Relaxed structures from a DFT study of SiMe3(NMe2) adsorbed on θ-TaN(0001), with a full layer of NH in the places of the next N

They can include metastable forms and reference structures, such as a clean host or a free molecule. Learned potentials proposed many of the starting structures, and made any amorphous part.

A slab (C5H27N49SiTa48), relaxed in r2SCAN+rVV10 with the first 36 atoms held:
130
Lattice="10.1499 0 0 -5.0749 8.79 0 0 0 32" pbc="T T F"
Ta 0 0 5
Ta 5.075 0 5
Ta 2.537 1.465 5
Ta 7.612 1.465 5
Ta 0 2.93 5
Ta 5.075 2.93 5
Ta -2.537 4.395 5
Ta 2.537 4.395 5
Ta 0 5.86 5
Ta 5.075 5.86 5
Ta -2.537 7.325 5
Ta 2.537 7.325 5
N 3.383 0 6.44
N 8.458 0 6.44
N 0.846 1.465 6.44
N 5.921 1.465 6.44
N -1.692 2.93 6.44
N 3.383 2.93 6.44
N 0.846 4.395 6.44
N 5.921 4.395 6.44
N -1.692 5.86 6.44
N 3.383 5.86 6.44
N -4.229 7.325 6.44
N 0.846 7.325 6.44
Ta 0 0 7.88
Ta 5.075 0 7.88
Ta 2.537 1.465 7.88
Ta 7.612 1.465 7.88
Ta 0 2.93 7.88
Ta 5.075 2.93 7.88
Ta -2.537 4.395 7.88
Ta 2.537 4.395 7.88
Ta 0 5.86 7.88
Ta 5.075 5.86 7.88
Ta -2.537 7.325 7.88
Ta 2.537 7.325 7.88
N 3.383 0 9.313
N 8.458 0 9.313
N 0.846 1.464 9.312
N 5.921 1.464 9.313
N -1.692 2.929 9.313
N 3.383 2.929 9.313
N 0.846 4.395 9.313
N 5.921 4.395 9.313
N -1.692 5.86 9.313
N 3.383 5.86 9.313
N -4.229 7.324 9.312
N 0.845 7.325 9.313
Ta 2.537 1.464 10.77
Ta 7.612 1.463 10.771
Ta 0 2.929 10.769
Ta 5.075 2.929 10.77
Ta 2.537 4.394 10.77
Ta 7.612 4.393 10.77
Ta -0.001 5.859 10.771
Ta 5.074 5.858 10.769
Ta -2.538 7.324 10.77
Ta 2.536 7.324 10.77
Ta -0.001 8.789 10.771
Ta 5.074 8.789 10.769
N 3.382 0 12.176
N 8.457 0 12.175
N 0.847 1.463 12.174
N 5.922 1.464 12.177
N -1.69 2.928 12.175
N 3.384 2.929 12.176
N 0.845 4.395 12.175
N 5.921 4.395 12.174
N -1.693 5.859 12.176
N 3.382 5.859 12.174
N -4.229 7.324 12.173
N 0.844 7.324 12.176
Ta 2.539 1.465 13.641
Ta 7.613 1.465 13.647
Ta 0.001 2.926 13.632
Ta 5.077 2.928 13.637
Ta 2.538 4.394 13.638
Ta 7.612 4.389 13.638
Ta -0.003 5.859 13.641
Ta 5.072 5.86 13.635
Ta -2.538 7.325 13.638
Ta 2.534 7.322 13.636
Ta -0.002 8.788 13.638
Ta 5.074 8.787 13.633
N 3.384 0.001 14.874
N 0.845 1.462 14.868
N 5.92 1.464 14.876
N -1.684 2.934 14.869
N 3.388 2.932 14.873
N 0.846 4.395 14.866
N 5.919 4.402 14.868
N -1.696 5.86 14.873
N 3.384 5.862 14.872
N -4.229 7.325 14.871
N 0.848 7.329 14.873
N 3.388 8.785 14.87
H 3.387 0.006 15.886
H 0.822 1.442 15.879
H 5.909 1.463 15.888
H 3.419 2.936 15.884
H -1.586 2.992 15.878
H 0.841 4.393 15.876
H 5.916 4.432 15.878
H -1.728 5.863 15.884
H 3.387 5.866 15.884
H -4.228 7.332 15.883
H 0.862 7.357 15.884
H 3.41 8.766 15.881
H 1.624 2.93 17.151
H -0.033 5.785 17.163
H 7.988 1.296 17.446
H 6.82 3.325 17.451
H -0.496 1.191 18.023
H -2.581 4.817 18.029
N -1.35 3.112 18.096
C 8.689 1.667 18.204
C 1.582 3.029 18.238
C 7.495 3.742 18.209
C 0.044 5.691 18.25
H 2.46 3.601 18.552
H 0.982 6.162 18.557
H 1.677 2.031 18.673
H -0.768 6.269 18.698
Si 0.031 3.905 18.804
H 8.318 1.336 19.189
H 7.025 3.587 19.194
C -0.031 3.859 20.679
H -0.043 2.832 21.052
H -0.924 4.36 21.061
H 0.837 4.357 21.118

A slab (C5H27N49SiTa48), relaxed in r2SCAN+rVV10 with the first 36 atoms held:
130
Lattice="10.1499 0 0 -5.0749 8.79 0 0 0 32" pbc="T T F"
Ta 0 0 5
Ta 5.075 0 5
Ta 2.537 1.465 5
Ta 7.612 1.465 5
Ta 0 2.93 5
Ta 5.075 2.93 5
Ta -2.537 4.395 5
Ta 2.537 4.395 5
Ta 0 5.86 5
Ta 5.075 5.86 5
Ta -2.537 7.325 5
Ta 2.537 7.325 5
N 3.383 0 6.44
N 8.458 0 6.44
N 0.846 1.465 6.44
N 5.921 1.465 6.44
N -1.692 2.93 6.44
N 3.383 2.93 6.44
N 0.846 4.395 6.44
N 5.921 4.395 6.44
N -1.692 5.86 6.44
N 3.383 5.86 6.44
N -4.229 7.325 6.44
N 0.846 7.325 6.44
Ta 0 0 7.88
Ta 5.075 0 7.88
Ta 2.537 1.465 7.88
Ta 7.612 1.465 7.88
Ta 0 2.93 7.88
Ta 5.075 2.93 7.88
Ta -2.537 4.395 7.88
Ta 2.537 4.395 7.88
Ta 0 5.86 7.88
Ta 5.075 5.86 7.88
Ta -2.537 7.325 7.88
Ta 2.537 7.325 7.88
N 3.383 -0.001 9.313
N 8.459 0 9.312
N 0.845 1.464 9.313
N 5.92 1.465 9.313
N -1.692 2.93 9.313
N 3.383 2.929 9.313
N 0.845 4.394 9.313
N 5.92 4.395 9.313
N -1.692 5.86 9.313
N 3.384 5.859 9.312
N -4.23 7.324 9.313
N 0.845 7.324 9.312
Ta 2.536 1.463 10.77
Ta 7.612 1.464 10.77
Ta -0.001 2.928 10.77
Ta 5.074 2.929 10.77
Ta 2.537 4.393 10.77
Ta 7.611 4.394 10.77
Ta -0.001 5.858 10.769
Ta 5.074 5.858 10.772
Ta -2.539 7.324 10.771
Ta 2.537 7.324 10.766
Ta -0.001 8.789 10.769
Ta 5.074 8.789 10.772
N 8.458 0 12.173
N 0.845 1.464 12.177
N 5.921 1.463 12.175
N 3.382 2.928 12.175
N 8.457 2.93 12.175
N 0.846 4.395 12.175
N 5.92 4.394 12.177
N -1.691 5.86 12.175
N 3.383 5.858 12.173
N 0.845 7.324 12.171
N 5.918 7.324 12.18
N -1.691 8.789 12.175
Ta 10.147 0 13.647
Ta 2.536 1.46 13.637
Ta 7.613 1.466 13.639
Ta -0.002 2.929 13.637
Ta 5.073 2.927 13.637
Ta -2.539 4.396 13.637
Ta 2.538 4.39 13.639
Ta -0.002 5.858 13.639
Ta 5.072 5.856 13.647
Ta -2.54 7.323 13.638
Ta 2.538 7.323 13.618
Ta -0.002 8.788 13.639
N 3.384 0.001 14.873
N 0.851 1.473 14.873
N 5.923 1.464 14.873
N -1.692 2.933 14.872
N 3.383 2.928 14.872
N 0.848 4.397 14.872
N 5.926 4.389 14.873
N -1.691 5.861 14.873
N 3.373 5.866 14.866
N -4.227 7.326 14.879
N 0.854 7.326 14.86
N 3.372 8.786 14.866
H 3.389 0.009 15.885
H 0.879 1.514 15.883
H 5.928 1.476 15.884
H -1.686 2.933 15.884
H 3.389 2.94 15.884
H 0.854 4.396 15.884
H 5.953 4.36 15.884
H -1.686 5.864 15.885
H 3.294 5.953 15.871
H -4.19 7.331 15.889
H 0.93 7.332 15.867
H 3.292 8.71 15.872
H 10.033 0.149 17.089
H 4.961 5.729 17.095
H 0.835 6.116 17.548
H 0.817 8.516 17.558
H 7.317 0.627 18.076
H 2.273 5.231 18.056
N 2.466 7.326 18.099
C 10.042 0.079 18.18
C 4.983 5.81 18.185
C 1.671 6.119 18.259
C 1.652 8.519 18.27
H 0.937 0.041 18.502
H 6.031 5.867 18.493
H -0.536 0.999 18.584
H 4.573 4.889 18.604
Si 4.078 7.336 18.771
H 1.24 6.019 19.27
H 1.218 8.602 19.28
C 4.035 7.34 20.646
H 3.521 6.457 21.036
H 3.516 8.221 21.032
H 5.044 7.344 21.067

A slab (C5H27N49SiTa48), relaxed in r2SCAN+rVV10 with the first 36 atoms held:
130
Lattice="10.1499 0 0 -5.0749 8.79 0 0 0 32" pbc="T T F"
Ta 0 0 5
Ta 5.075 0 5
Ta 2.537 1.465 5
Ta 7.612 1.465 5
Ta 0 2.93 5
Ta 5.075 2.93 5
Ta -2.537 4.395 5
Ta 2.537 4.395 5
Ta 0 5.86 5
Ta 5.075 5.86 5
Ta -2.537 7.325 5
Ta 2.537 7.325 5
N 3.383 0 6.44
N 8.458 0 6.44
N 0.846 1.465 6.44
N 5.921 1.465 6.44
N -1.692 2.93 6.44
N 3.383 2.93 6.44
N 0.846 4.395 6.44
N 5.921 4.395 6.44
N -1.692 5.86 6.44
N 3.383 5.86 6.44
N -4.229 7.325 6.44
N 0.846 7.325 6.44
Ta 0 0 7.88
Ta 5.075 0 7.88
Ta 2.537 1.465 7.88
Ta 7.612 1.465 7.88
Ta 0 2.93 7.88
Ta 5.075 2.93 7.88
Ta -2.537 4.395 7.88
Ta 2.537 4.395 7.88
Ta 0 5.86 7.88
Ta 5.075 5.86 7.88
Ta -2.537 7.325 7.88
Ta 2.537 7.325 7.88
N 3.383 -0.001 9.313
N 8.458 -0.001 9.313
N 0.846 1.464 9.313
N 5.92 1.464 9.313
N -1.692 2.929 9.313
N 3.383 2.929 9.313
N 0.845 4.394 9.313
N 5.92 4.394 9.312
N -1.692 5.86 9.313
N 3.383 5.859 9.312
N -4.229 7.325 9.313
N 0.845 7.324 9.313
Ta 2.537 1.463 10.771
Ta 7.612 1.463 10.77
Ta -0.001 2.929 10.771
Ta 5.074 2.928 10.77
Ta 2.537 4.393 10.77
Ta 7.611 4.393 10.769
Ta -0.001 5.858 10.77
Ta 5.074 5.858 10.769
Ta -2.538 7.323 10.771
Ta 2.536 7.324 10.769
Ta -0.002 8.788 10.771
Ta 5.075 8.789 10.77
N 8.458 0 12.174
N 0.846 1.465 12.176
N 5.92 1.463 12.176
N -1.691 2.928 12.175
N 3.384 2.929 12.175
N 0.845 4.395 12.176
N 5.919 4.393 12.174
N -1.694 5.857 12.176
N 3.383 5.859 12.174
N -4.229 7.324 12.175
N 0.846 7.323 12.174
N -1.693 8.787 12.177
Ta 10.149 0 13.636
Ta 2.537 1.464 13.638
Ta 7.611 1.462 13.638
Ta 0.001 2.929 13.641
Ta 5.074 2.925 13.641
Ta 2.537 4.392 13.638
Ta 7.609 4.391 13.632
Ta -0.005 5.86 13.638
Ta 5.073 5.858 13.633
Ta -2.538 7.32 13.647
Ta 2.539 7.324 13.636
Ta -0.003 8.785 13.637
N 3.383 0.003 14.876
N 8.46 0 14.872
N 0.849 1.463 14.873
N 5.92 1.462 14.873
N -1.691 2.932 14.867
N 3.384 2.931 14.874
N 0.848 4.4 14.873
N 5.918 4.398 14.868
N -1.692 5.853 14.869
N 3.383 5.862 14.871
N 0.853 7.325 14.868
N 5.915 7.325 14.87
H 3.387 0.025 15.888
H 8.463 0.008 15.884
H 0.866 1.447 15.884
H 5.909 1.445 15.885
H -1.69 2.949 15.876
H 3.385 2.937 15.886
H 0.866 4.439 15.883
H 5.914 4.44 15.879
H -1.689 5.748 15.879
H 3.389 5.869 15.883
H 0.881 7.325 15.878
H 5.888 7.328 15.881
H -0.034 2.999 17.152
H 6.812 3.009 17.162
H -2.869 7.079 17.459
H -0.524 7.09 17.454
H 0.403 5.7 18.025
H 6.371 5.685 18.047
N -1.687 5.477 18.105
C -0.141 2.984 18.24
C 6.934 2.975 18.247
C -2.886 6.289 18.22
C -0.492 6.296 18.211
H 7.001 1.923 18.54
H -0.193 1.937 18.553
H 0.769 3.404 18.676
H 6.027 3.379 18.703
Si -1.679 3.882 18.808
H -2.984 6.777 19.204
H -0.387 6.781 19.196
C -1.675 3.952 20.683
H -1.676 2.95 21.119
H -2.555 4.476 21.064
H -0.791 4.473 21.06

A slab (C5H27N49SiTa48), relaxed in r2SCAN+rVV10 with the first 36 atoms held:
130
Lattice="10.1499 0 0 -5.0749 8.79 0 0 0 32" pbc="T T F"
Ta 0 0 5
Ta 5.075 0 5
Ta 2.537 1.465 5
Ta 7.612 1.465 5
Ta 0 2.93 5
Ta 5.075 2.93 5
Ta -2.537 4.395 5
Ta 2.537 4.395 5
Ta 0 5.86 5
Ta 5.075 5.86 5
Ta -2.537 7.325 5
Ta 2.537 7.325 5
N 3.383 0 6.44
N 8.458 0 6.44
N 0.846 1.465 6.44
N 5.921 1.465 6.44
N -1.692 2.93 6.44
N 3.383 2.93 6.44
N 0.846 4.395 6.44
N 5.921 4.395 6.44
N -1.692 5.86 6.44
N 3.383 5.86 6.44
N -4.229 7.325 6.44
N 0.846 7.325 6.44
Ta 0 0 7.88
Ta 5.075 0 7.88
Ta 2.537 1.465 7.88
Ta 7.612 1.465 7.88
Ta 0 2.93 7.88
Ta 5.075 2.93 7.88
Ta -2.537 4.395 7.88
Ta 2.537 4.395 7.88
Ta 0 5.86 7.88
Ta 5.075 5.86 7.88
Ta -2.537 7.325 7.88
Ta 2.537 7.325 7.88
N 3.383 0 9.313
N 8.457 -0.001 9.312
N 0.846 1.465 9.313
N 5.92 1.464 9.313
N -1.691 2.929 9.313
N 3.383 2.93 9.313
N 0.845 4.394 9.313
N 5.921 4.394 9.313
N -1.692 5.859 9.312
N 3.383 5.86 9.313
N 0.845 7.325 9.313
N 5.92 7.324 9.312
Ta 5.074 -0.001 10.771
Ta 2.537 1.464 10.77
Ta 7.612 1.464 10.77
Ta 0 2.929 10.771
Ta 5.074 2.928 10.771
Ta 2.536 4.394 10.771
Ta 7.612 4.393 10.77
Ta -0.001 5.859 10.77
Ta 5.074 5.858 10.77
Ta -2.538 7.323 10.768
Ta 2.536 7.324 10.77
Ta 5.074 8.788 10.768
N 3.381 -0.001 12.176
N 0.846 1.463 12.176
N 5.921 1.463 12.176
N -1.689 2.929 12.176
N 3.384 2.931 12.176
N 0.844 4.394 12.176
N 5.921 4.394 12.176
N -1.692 5.858 12.173
N 3.382 5.859 12.176
N 0.843 7.327 12.176
N 5.919 7.323 12.172
N 3.382 8.788 12.173
Ta 5.07 0.001 13.646
Ta 2.539 1.467 13.638
Ta 7.614 1.463 13.634
Ta 0.004 2.926 13.646
Ta 5.076 2.928 13.638
Ta 2.535 4.395 13.638
Ta 7.613 4.39 13.639
Ta -0.002 5.86 13.634
Ta 5.073 5.856 13.64
Ta -2.539 7.32 13.63
Ta 2.533 7.323 13.639
Ta 5.071 8.786 13.63
N 8.458 0 14.868
N 0.847 1.453 14.87
N 5.929 1.468 14.871
N -1.691 2.929 14.875
N 3.387 2.936 14.871
N 0.844 4.404 14.872
N 5.923 4.396 14.875
N -1.691 5.86 14.868
N 3.383 5.863 14.875
N -4.227 7.329 14.862
N 0.844 7.326 14.875
N -1.703 8.785 14.87
H 8.464 0.016 15.88
H 0.876 1.359 15.877
H 5.982 1.481 15.881
H -1.687 2.934 15.887
H 3.405 2.966 15.881
H 5.927 4.4 15.887
H 0.83 4.455 15.882
H -1.682 5.874 15.88
H 3.385 5.868 15.887
H 0.847 7.331 15.888
H -4.202 7.373 15.871
H -1.8 8.762 15.877
H 4.333 1.312 17.087
H 1.525 2.941 17.096
H -3.142 6.807 17.56
H 4.927 8.024 17.556
N 1.711 0.028 18.137
H -0.198 0.909 18.105
H -1.66 7.586 18.112
C 4.293 1.416 18.174
C 1.647 2.958 18.183
C -2.735 7.517 18.291
C -4.806 8.729 18.287
H 4.779 2.361 18.435
H 2.234 3.845 18.437
H 4.89 0.614 18.616
H 0.66 3.083 18.635
Si 2.528 1.425 18.786
H -2.89 7.08 19.291
H 5.036 8.382 19.288
C 2.531 1.418 20.662
H 3.041 0.535 21.057
H 1.514 1.42 21.063
H 3.042 2.298 21.063

A slab (C5H27N49SiTa48), relaxed in rev-vdW-DF2 with the first 36 atoms held:
130
Lattice="10.1844 0 0 -5.0922 8.8199 0 0 0 32.1088" pbc="T T F"
Ta 0 0 5.017
Ta 5.092 0 5.017
Ta 2.546 1.47 5.017
Ta 7.638 1.47 5.017
Ta 0 2.94 5.017
Ta 5.092 2.94 5.017
Ta -2.546 4.41 5.017
Ta 2.546 4.41 5.017
Ta 0 5.88 5.017
Ta 5.092 5.88 5.017
Ta -2.546 7.35 5.017
Ta 2.546 7.35 5.017
N 3.394 0 6.462
N 8.487 0 6.462
N 0.849 1.47 6.462
N 5.941 1.47 6.462
N -1.698 2.94 6.462
N 3.395 2.94 6.462
N 0.849 4.41 6.462
N 5.941 4.41 6.462
N -1.698 5.88 6.462
N 3.394 5.88 6.462
N -4.243 7.35 6.462
N 0.849 7.35 6.462
Ta 0 0 7.907
Ta 5.092 0 7.907
Ta 2.546 1.47 7.907
Ta 7.638 1.47 7.907
Ta 0 2.94 7.907
Ta 5.092 2.94 7.907
Ta -2.546 4.41 7.907
Ta 2.546 4.41 7.907
Ta 0 5.88 7.907
Ta 5.092 5.88 7.907
Ta -2.546 7.35 7.907
Ta 2.546 7.35 7.907
N 3.395 0 9.345
N 8.486 0 9.345
N 0.849 1.47 9.344
N 5.941 1.47 9.345
N -1.698 2.939 9.345
N 3.395 2.94 9.345
N 0.849 4.41 9.345
N 5.941 4.41 9.345
N -1.697 5.88 9.345
N 3.394 5.88 9.345
N -4.243 7.35 9.344
N 0.848 7.35 9.345
Ta 2.546 1.469 10.806
Ta 7.638 1.469 10.808
Ta 0 2.939 10.806
Ta 5.093 2.939 10.807
Ta 2.546 4.409 10.806
Ta 7.638 4.409 10.806
Ta -0.001 5.879 10.807
Ta 5.092 5.879 10.806
Ta -2.546 7.349 10.806
Ta 2.545 7.349 10.806
Ta 0 8.819 10.807
Ta 5.091 8.819 10.805
N 3.394 0.001 12.216
N 8.486 0 12.216
N 0.849 1.469 12.215
N 5.942 1.47 12.217
N -1.696 2.939 12.217
N 3.396 2.94 12.216
N 0.848 4.411 12.216
N 5.941 4.41 12.215
N -1.698 5.879 12.216
N 3.394 5.88 12.215
N -4.243 7.35 12.214
N 0.847 7.349 12.216
Ta 2.547 1.47 13.684
Ta 7.639 1.47 13.69
Ta 0.001 2.938 13.678
Ta 5.094 2.939 13.682
Ta 2.547 4.409 13.682
Ta 7.639 4.406 13.682
Ta -0.003 5.88 13.685
Ta 5.09 5.88 13.68
Ta 2.543 7.348 13.681
Ta -2.547 7.35 13.681
Ta -0.002 8.818 13.682
Ta 5.091 8.818 13.678
N 3.395 0.001 14.925
N 0.849 1.466 14.919
N 5.939 1.469 14.926
N -1.691 2.943 14.922
N 3.398 2.942 14.924
N 0.85 4.411 14.918
N 5.939 4.416 14.919
N -1.702 5.881 14.923
N 3.396 5.882 14.923
N -4.244 7.35 14.922
N 0.85 7.353 14.925
N 3.398 8.816 14.921
H 3.398 0.005 15.947
H 0.832 1.444 15.939
H 5.926 1.466 15.948
H 3.421 2.945 15.945
H -1.616 2.988 15.944
H 0.854 4.413 15.937
H 5.937 4.439 15.939
H -1.732 5.888 15.943
H 3.4 5.886 15.945
H -4.243 7.356 15.944
H 0.86 7.374 15.946
H 3.416 8.802 15.941
H 1.534 2.914 17.291
H -0.104 5.736 17.292
H 7.875 1.207 17.584
H 6.691 3.254 17.586
H -0.626 1.117 18.151
N -1.495 3.043 18.214
H -2.733 4.757 18.159
C 8.586 1.594 18.337
C 7.381 3.674 18.34
C 1.459 2.973 18.388
C -0.087 5.64 18.389
H 1.536 1.951 18.791
H 2.336 3.533 18.753
H 0.836 6.121 18.751
H -0.933 6.215 18.796
Si -0.111 3.845 18.942
H 8.222 1.267 19.335
H 6.917 3.517 19.338
C -0.198 3.791 20.825
H -0.213 2.754 21.196
H -1.103 4.293 21.2
H 0.671 4.292 21.28

A slab (C5H27N49SiTa48), relaxed in vdW-DF2 with the first 36 atoms held:
130
Lattice="10.427 0 0 -5.2135 9.03 0 0 0 32.8736" pbc="T T F"
Ta 0 0 5.136
Ta 5.214 0 5.136
Ta 2.606 1.505 5.136
Ta 7.82 1.505 5.136
Ta 0 3.01 5.136
Ta 5.214 3.01 5.136
Ta -2.606 4.515 5.136
Ta 2.606 4.515 5.136
Ta 0 6.02 5.136
Ta 5.213 6.02 5.136
Ta -2.606 7.525 5.136
Ta 2.606 7.525 5.136
N 3.475 0 6.616
N 8.689 0 6.616
N 0.869 1.505 6.616
N 6.083 1.505 6.616
N -1.738 3.01 6.616
N 3.475 3.01 6.616
N 0.869 4.515 6.616
N 6.083 4.515 6.616
N -1.738 6.02 6.616
N 3.475 6.02 6.616
N -4.345 7.525 6.616
N 0.869 7.525 6.616
Ta 0 0 8.095
Ta 5.214 0 8.095
Ta 2.606 1.505 8.095
Ta 7.82 1.505 8.095
Ta 0 3.01 8.095
Ta 5.214 3.01 8.095
Ta -2.606 4.515 8.095
Ta 2.606 4.515 8.095
Ta 0 6.02 8.095
Ta 5.213 6.02 8.095
Ta -2.606 7.525 8.095
Ta 2.606 7.525 8.095
N 3.475 0 9.566
N 8.688 -0.001 9.566
N 0.869 1.504 9.566
N 6.082 1.504 9.566
N -1.738 3.009 9.566
N 3.476 3.009 9.566
N 0.869 4.515 9.566
N 6.082 4.514 9.566
N -1.738 6.019 9.566
N 3.475 6.019 9.566
N -4.345 7.524 9.566
N 0.868 7.525 9.566
Ta 2.606 1.504 11.065
Ta 7.819 1.504 11.066
Ta 0 3.009 11.064
Ta 5.213 3.009 11.065
Ta 2.606 4.514 11.065
Ta 7.82 4.513 11.065
Ta -0.001 6.019 11.065
Ta 5.213 6.019 11.064
Ta -2.607 7.524 11.065
Ta 2.606 7.524 11.065
Ta -0.001 9.029 11.066
Ta 5.212 9.029 11.064
N 3.475 0 12.507
N 8.688 -0.001 12.507
N 0.869 1.504 12.506
N 6.083 1.504 12.508
N -1.737 3.009 12.507
N 3.477 3.009 12.507
N 0.869 4.515 12.506
N 6.082 4.515 12.506
N -1.739 6.019 12.507
N 3.475 6.019 12.506
N 0.867 7.524 12.507
N 6.082 7.524 12.505
Ta 2.608 1.504 14.012
Ta 7.82 1.505 14.016
Ta 0 3.007 14.007
Ta 5.215 3.009 14.011
Ta 2.608 4.513 14.009
Ta 7.82 4.51 14.011
Ta -0.003 6.019 14.011
Ta 5.211 6.02 14.009
Ta -2.608 7.525 14.01
Ta 2.604 7.522 14.01
Ta -0.002 9.028 14.011
Ta 5.212 9.028 14.007
N 3.475 0 15.263
N 0.869 1.501 15.257
N 6.081 1.504 15.265
N -1.732 3.013 15.258
N 3.478 3.011 15.263
N 0.871 4.516 15.255
N 6.081 4.521 15.258
N -1.742 6.021 15.26
N 3.476 6.021 15.262
N -4.345 7.525 15.26
N 0.869 7.526 15.263
N 3.478 9.026 15.259
H 3.476 0.003 16.28
H 0.861 1.483 16.273
H 6.07 1.499 16.282
H -1.679 3.043 16.275
H 3.487 3.013 16.28
H 0.879 4.524 16.27
H 6.079 4.537 16.274
H -1.762 6.029 16.276
H 3.479 6.023 16.279
H -4.344 7.529 16.278
H 0.873 7.534 16.28
H 3.489 9.016 16.275
H 1.452 2.971 17.732
H -0.185 5.778 17.766
H 7.99 1.224 17.992
H 6.809 3.298 17.996
H 9.654 1.117 18.575
N -1.619 3.062 18.645
H 7.567 4.783 18.58
C 8.688 1.594 18.751
C 1.36 2.984 18.82
C 7.485 3.708 18.755
C -0.186 5.671 18.854
H 1.419 1.951 19.176
H 2.231 3.513 19.221
H 0.725 6.145 19.234
H -1.034 6.238 19.248
Si -0.223 3.855 19.387
H 8.314 1.266 19.736
H 7.012 3.552 19.739
C -0.307 3.78 21.285
H -0.322 2.746 21.643
H -1.206 4.274 21.665
H 0.557 4.273 21.742
